Relaxed structures: Ca3Co4Si4

In Ca3Co4Si4, one Si atom in 12 was replaced by Ga or Sb. All runs used one cell of 33 atoms, in which the atoms and the lattice relaxed.

Ca3Co4Si4 (I-42m), relaxed in r2SCAN:
{"group": "I-42m", "cell": {"a": 7.084, "c": 7.085}, "sites": [["Ca", "2b", 0, 0, 0.5], ["Ca", "4c", 0, 0.5, 0], ["Co", "8i", 0.1292, 0.1292, 0.8709], ["Si", "8i", 0.1876, 0.1876, 0.1876]]}

Ca3Co4Si4 (I-42m), relaxed in PBEsol:
{"group": "I-42m", "cell": {"a": 7.047, "c": 7.048}, "sites": [["Ca", "2b", 0, 0, 0.5], ["Ca", "4c", 0, 0.5, 0], ["Co", "8i", 0.129, 0.129, 0.871], ["Si", "8i", 0.1882, 0.1882, 0.1883]]}

Ca3Co4Si4 (I-42m), relaxed in HSE06:
{"group": "I-42m", "cell": {"a": 7.05, "c": 7.052}, "sites": [["Ca", "2b", 0, 0, 0.5], ["Ca", "4c", 0, 0.5, 0], ["Co", "8i", 0.1291, 0.1291, 0.1291], ["Si", "8i", 0.187, 0.187, 0.813]]}

Ca3Co4Si4 (I-42m), relaxed in HISS:
{"group": "I-42m", "cell": {"a": 7.011, "c": 7.012}, "sites": [["Ca", "2b", 0, 0, 0.5], ["Ca", "4c", 0, 0.5, 0], ["Co", "8i", 0.1292, 0.1292, 0.8708], ["Si", "8i", 0.1866, 0.1866, 0.1866]]}

Ga substituting for Si in Ca3Co4Si4 (I-42m), 1 in 12, relaxed in r2SCAN:
33
Lattice="-0.0281 7.102 0.028 7.102 -0.0281 -0.028 -3.4949 -3.5789 -10.6547" pbc="T T T"
Ca 0.039 -0.039 -10.647
Co 2.748 -2.748 -9.822
Co -2.593 2.593 -9.736
Si -2.14 -2.262 -9.332
Si 2.262 2.14 -9.332
Ga 1.395 -1.395 -8.464
Si -1.308 1.308 -8.431
Co -0.944 -0.915 -7.989
Co 0.915 0.944 -7.989
Ca 3.559 -0.012 -7.093
Ca -0.016 3.543 -7.065
Ca 3.562 3.512 -7.114
Co -0.916 0.916 -6.17
Co 0.906 -0.906 -6.129
Si -1.324 -1.343 -5.761
Si 1.343 1.324 -5.761
Si 4.883 2.19 -4.888
Si 2.216 4.858 -4.887
Co 2.637 2.618 -4.464
Co 4.456 4.437 -4.464
Ca 0 0 -3.552
Ca 3.549 -0.03 -3.559
Ca 0.002 3.553 -3.531
Co 4.473 2.601 -2.642
Co 2.634 4.439 -2.625
Si 2.23 2.193 -2.225
Si 4.881 4.844 -2.225
Si 5.782 1.292 -1.364
Si 1.326 5.748 -1.329
Co 0.939 0.89 -0.933
Co 6.184 6.135 -0.933
Ca 0.011 3.53 0.004
Ca 3.544 7.063 0.004

Ga substituting for Si in Ca3Co4Si4 (I-42m), 1 in 12, relaxed in PBEsol:
33
Lattice="-0.0287 7.0646 0.0285 7.0646 -0.0287 -0.0285 -3.4752 -3.5607 -10.5989" pbc="T T T"
Ca 0.038 -0.038 -10.59
Co 2.735 -2.735 -9.77
Co -2.58 2.58 -9.687
Si -2.122 -2.247 -9.279
Si 2.247 2.122 -9.279
Ga 1.394 -1.394 -8.426
Si -1.306 1.306 -8.391
Co -0.935 -0.908 -7.945
Co 0.908 0.935 -7.945
Ca 3.54 -0.013 -7.055
Ca 3.545 3.491 -7.077
Ca -0.015 3.524 -7.027
Co 0.9 -0.9 -6.102
Co -0.911 0.911 -6.138
Si -1.322 -1.34 -5.726
Si 1.34 1.322 -5.726
Si 4.862 2.174 -4.866
Si 2.199 4.837 -4.867
Co 2.624 2.605 -4.439
Co 4.431 4.411 -4.439
Ca 0.001 -0.001 -3.533
Ca 3.53 -0.031 -3.541
Ca 0.002 3.534 -3.512
Co 4.448 2.587 -2.628
Co 2.621 4.415 -2.612
Si 2.214 2.177 -2.209
Si 4.859 4.822 -2.209
Si 5.748 1.288 -1.362
Si 1.323 5.713 -1.327
Co 0.934 0.884 -0.927
Co 6.152 6.102 -0.927
Ca 0.011 3.511 0.003
Ca 3.525 7.024 0.003

Ga substituting for Si in Ca3Co4Si4 (I-42m), 1 in 12, relaxed in HSE06:
33
Lattice="-0.0286 7.071 0.0289 7.071 -0.0286 -0.0289 -3.4779 -3.5645 -10.6084" pbc="T T T"
Co 2.74 -2.74 -9.783
Co -2.577 2.577 -9.693
Si -2.132 -2.261 -9.298
Si 2.261 2.132 -9.298
Ga 1.383 -1.383 -8.423
Si -1.294 1.294 -8.39
Co -0.949 -0.913 -7.955
Co 0.913 0.949 -7.955
Ca 3.55 -0.006 -7.054
Ca 3.547 3.496 -7.084
Ca -0.023 3.521 -7.025
Co 0.904 -0.904 -6.094
Co -0.912 0.912 -6.141
Si -1.311 -1.334 -5.741
Si 1.334 1.311 -5.741
Si 4.858 2.185 -4.86
Si 2.213 4.829 -4.863
Co 2.626 2.604 -4.445
Co 4.439 4.416 -4.445
Ca -0.001 0.001 -3.536
Ca 3.534 -0.033 -3.541
Ca 0.004 3.537 -3.512
Co 4.453 2.589 -2.631
Co 2.624 4.418 -2.616
Si 2.225 2.184 -2.221
Si 4.858 4.817 -2.221
Si 5.76 1.282 -1.357
Si 1.316 5.727 -1.319
Co 0.935 0.886 -0.931
Co 6.157 6.107 -0.931
Ca 0.008 3.513 0.002
Ca 3.508 3.534 0.001
Ca 3.529 7.034 0.002

Sb substituting for Si in Ca3Co4Si4 (I-42m), 1 in 12, relaxed in r2SCAN:
33
Lattice="-0.0457 7.1305 0.0437 7.1305 -0.0457 -0.0437 -3.4769 -3.608 -10.7056" pbc="T T T"
Co 2.826 -2.826 -9.943
Co -2.575 2.575 -9.775
Si -2.12 -2.304 -9.394
Si 2.304 2.12 -9.394
Sb 1.444 -1.444 -8.535
Si -1.301 1.301 -8.457
Co -0.96 -0.937 -8.027
Co 0.937 0.96 -8.027
Ca 3.617 0.067 -7.05
Ca 3.547 3.538 -7.146
Ca -0.113 3.514 -7.007
Co -0.912 0.912 -6.18
Co 0.928 -0.928 -6.142
Si -1.33 -1.341 -5.777
Si 1.341 1.33 -5.777
Si 4.899 2.185 -4.918
Si 2.22 4.864 -4.866
Co 2.652 2.612 -4.488
Co 4.473 4.433 -4.488
Ca 3.595 -0.051 -3.567
Ca 0.037 -0.037 -3.575
Ca 0.005 3.536 -3.524
Co 4.497 2.588 -2.66
Co 2.647 4.438 -2.633
Si 2.256 2.179 -2.249
Si 4.906 4.829 -2.249
Si 5.832 1.253 -1.43
Si 1.331 5.754 -1.324
Co 0.963 0.876 -0.953
Co 6.209 6.122 -0.953
Ca -0.008 3.531 0.002
Ca 3.461 3.624 -0.033
Ca 3.554 7.093 0.002

Sb substituting for Si in Ca3Co4Si4 (I-42m), 1 in 12, relaxed in PBEsol:
33
Lattice="-0.044 7.0919 0.042 7.0919 -0.044 -0.042 -3.461 -3.5869 -10.6478" pbc="T T T"
Co 2.807 -2.807 -9.885
Co -2.564 2.564 -9.726
Si -2.104 -2.286 -9.339
Si 2.286 2.104 -9.339
Sb 1.435 -1.435 -8.492
Si -1.301 1.301 -8.414
Co -0.955 -0.929 -7.982
Co 0.929 0.955 -7.982
Ca 3.532 3.516 -7.107
Ca 3.596 0.066 -7.011
Ca -0.11 3.496 -6.969
Co 0.921 -0.921 -6.112
Co -0.908 0.908 -6.147
Si -1.327 -1.337 -5.74
Si 1.337 1.327 -5.74
Si 4.878 2.17 -4.892
Si 2.205 4.843 -4.85
Co 2.638 2.6 -4.463
Co 4.448 4.41 -4.463
Ca 0.034 -0.034 -3.555
Ca 3.572 -0.049 -3.549
Ca 0.005 3.52 -3.507
Co 4.471 2.577 -2.644
Co 2.633 4.415 -2.621
Si 2.237 2.164 -2.233
Si 4.883 4.811 -2.233
Si 5.795 1.253 -1.425
Si 1.329 5.719 -1.325
Co 0.956 0.872 -0.947
Co 6.176 6.092 -0.947
Ca -0.005 3.512 -0.002
Ca 3.441 3.607 -0.034
Ca 3.536 7.052 -0.002

Sb substituting for Si in Ca3Co4Si4 (I-42m), 1 in 12, relaxed in HSE06:
33
Lattice="-0.0518 7.0962 0.0505 7.0962 -0.0518 -0.0505 -3.4464 -3.598 -10.6556" pbc="T T T"
Co 2.828 -2.828 -9.903
Co -2.553 2.553 -9.728
Si -2.105 -2.304 -9.352
Si 2.304 2.105 -9.352
Sb 1.448 -1.448 -8.498
Si -1.284 1.284 -8.412
Co -0.938 -0.936 -7.985
Co 0.936 0.938 -7.985
Ca 3.534 3.51 -7.113
Ca 3.604 0.061 -7.016
Ca -0.113 3.492 -6.965
Co -0.902 0.902 -6.152
Co 0.924 -0.924 -6.124
Si -1.318 -1.336 -5.753
Si 1.336 1.318 -5.753
Si 4.874 2.17 -4.893
Si 2.211 4.834 -4.839
Co 2.64 2.597 -4.467
Co 4.447 4.404 -4.467
Ca 3.579 -0.057 -3.554
Ca 0.038 -0.038 -3.561
Ca 0.005 3.517 -3.503
Co 4.476 2.569 -2.649
Co 2.634 4.411 -2.621
Si 2.253 2.168 -2.245
Si 4.877 4.792 -2.245
Si 5.81 1.234 -1.42
Si 1.318 5.726 -1.313
Co 0.962 0.867 -0.951
Co 6.177 6.082 -0.951
Ca -0.013 3.512 0.007
Ca 3.439 3.605 -0.03
Ca 3.532 7.057 0.007

Sb substituting for Si in Ca3Co4Si4 (I-42m), 1 in 12, relaxed in HISS:
33
Lattice="-0.056 7.0576 0.0549 7.0576 -0.056 -0.0549 -3.4184 -3.5832 -10.5983" pbc="T T T"
Co 2.823 -2.823 -9.855
Co -2.532 2.532 -9.674
Si -2.09 -2.302 -9.305
Si 2.302 2.09 -9.305
Sb 1.447 -1.447 -8.454
Si -1.269 1.269 -8.361
Co -0.924 -0.934 -7.94
Co 0.934 0.924 -7.94
Ca 3.518 3.483 -7.075
Ca 3.586 0.058 -6.976
Ca -0.114 3.471 -6.921
Co 0.919 -0.919 -6.095
Co -0.893 0.893 -6.119
Si -1.306 -1.328 -5.724
Si 1.328 1.306 -5.724
Si 4.847 2.155 -4.864
Si 2.201 4.8 -4.807
Co 2.627 2.58 -4.442
Co 4.422 4.375 -4.442
Ca 3.56 -0.061 -3.536
Ca 0.037 -0.037 -3.544
Ca 0.005 3.498 -3.481
Co 4.452 2.55 -2.636
Co 2.619 4.383 -2.605
Si 2.246 2.155 -2.238
Si 4.846 4.756 -2.238
Si 5.784 1.218 -1.412
Si 1.306 5.696 -1.303
Co 0.96 0.86 -0.948
Co 6.142 6.042 -0.948
Ca -0.016 3.491 0.009
Ca 3.416 3.586 -0.026
Ca 3.51 7.017 0.009
